Relaxed surfaces of RhAs (Pnma)

Miller indices refer to the conventional cell with roughly a = 5.7 Å, b = 3.6 Å, c = 6.1 Å. A slab's termination, or an adsorbate's site, needn't be the most stable one. Unless it was free, the lattice is the bulk crystal's, which may come from another functional.

A (011) slab with H added as an adsorbate (As12HRh12), relaxed in RPBE with the first 14 atoms held:
25
Lattice="5.7321 0 0 0 7.1863 0 0 0 22.7668" pbc="T T F"
As 3.994 0.839 5.96
As 4.604 4.432 5.96
Rh 5.702 2.324 7.025
Rh 2.896 5.917 7.025
Rh 2.953 2.971 7.212
Rh 5.646 6.564 7.212
As 1.795 0.851 7.85
As 1.071 4.444 7.85
As 4.563 2.645 9.131
As 4.036 6.238 9.131
Rh 5.671 0.621 10.118
Rh 2.805 1.102 10.149
Rh 2.928 4.214 10.118
Rh 0.061 4.695 10.149
As 1.692 6.26 11.15
As 1.151 2.665 11.153
As 4.674 0.811 12.391
As 3.955 4.452 12.375
Rh 0.094 5.887 13.076
Rh 2.868 2.351 13.159
Rh 0.017 2.911 13.344
Rh 2.847 6.541 13.253
H 4.127 2.617 14.324
As 1.141 0.807 14.355
As 1.717 4.464 14.372

A (011) slab with H added as an adsorbate (As12HRh12), relaxed in RPBE with the first 14 atoms held:
25
Lattice="5.7321 0 0 0 7.1863 0 0 0 22.7668" pbc="T T F"
As 3.994 0.839 5.96
As 4.604 4.432 5.96
Rh 5.702 2.324 7.025
Rh 2.896 5.917 7.025
Rh 2.953 2.971 7.212
Rh 5.646 6.564 7.212
As 1.795 0.851 7.85
As 1.071 4.444 7.85
As 4.563 2.645 9.131
As 4.036 6.238 9.131
Rh 5.671 0.621 10.118
Rh 2.805 1.102 10.149
Rh 2.928 4.214 10.118
Rh 0.061 4.695 10.149
As 1.166 2.658 11.119
As 1.702 6.273 11.125
As 4.05 4.473 12.347
As 4.692 0.871 12.415
Rh 2.815 2.369 13.041
Rh 0.119 5.977 13.072
Rh 0.051 2.948 13.247
Rh 2.865 6.586 13.237
As 1.816 4.453 14.17
As 1.185 0.886 14.352
H 2.092 4.444 15.681
